Relaxed crystal structures

KF (Fm-3m), relaxed in r2SCAN+U:
{"group": "Fm-3m", "cell": {"a": 5.318}, "sites": [["K", "4a", 0, 0, 0], ["F", "4b", 0.5, 0.5, 0.5]]}

Rb2AgMoF6 (Fm-3m), relaxed in r2SCAN+U:
{"group": "Fm-3m", "cell": {"a": 8.88}, "sites": [["Ag", "4a", 0, 0, 0], ["Rb", "8c", 0.25, 0.25, 0.25], ["Mo", "4b", 0.5, 0.5, 0.5], ["F", "24e", 0.2682, 0, 0]]}

Tl2AgMoF6 (Fm-3m), relaxed in r2SCAN+U:
{"group": "Fm-3m", "cell": {"a": 8.861}, "sites": [["Ag", "4a", 0, 0, 0], ["Tl", "8c", 0.25, 0.25, 0.25], ["Mo", "4b", 0.5, 0.5, 0.5], ["F", "24e", 0.2679, 0, 0]]}

Tl2MoF6 (I4/mmm), relaxed in r2SCAN+U:
{"group": "I4/mmm", "cell": {"a": 5.925, "c": 9.21}, "sites": [["Mo", "2a", 0, 0, 0], ["Tl", "4d", 0, 0.5, 0.25], ["F", "4e", 0, 0, 0.2192], ["F", "8h", 0.2314, 0.2314, 0]]}

Cs2NaMoF6 (Fm-3m), relaxed in r2SCAN+U:
{"group": "Fm-3m", "cell": {"a": 8.848}, "sites": [["Na", "4a", 0, 0, 0], ["Cs", "8c", 0.25, 0.25, 0.25], ["Mo", "4b", 0.5, 0.5, 0.5], ["F", "24e", 0.2652, 0, 0]]}

Cs2CuMoF6 (Fm-3m), relaxed in r2SCAN+U:
{"group": "Fm-3m", "cell": {"a": 8.748}, "sites": [["Cu", "4a", 0, 0, 0], ["Cs", "8c", 0.25, 0.25, 0.25], ["Mo", "4b", 0.5, 0.5, 0.5], ["F", "24e", 0.2615, 0, 0]]}

Cs2NaMoF6 (Fm-3m), relaxed in PBEsol:
{"group": "Fm-3m", "cell": {"a": 8.798}, "sites": [["Na", "4a", 0, 0, 0], ["Cs", "8c", 0.25, 0.25, 0.25], ["Mo", "4b", 0.5, 0.5, 0.5], ["F", "24e", 0.2663, 0, 0]]}

Rb2NaMoF6 (Fm-3m), relaxed in PBEsol:
{"group": "Fm-3m", "cell": {"a": 8.6}, "sites": [["Na", "4a", 0, 0, 0], ["Rb", "8c", 0.25, 0.25, 0.25], ["Mo", "4b", 0.5, 0.5, 0.5], ["F", "24e", 0.2623, 0, 0]]}
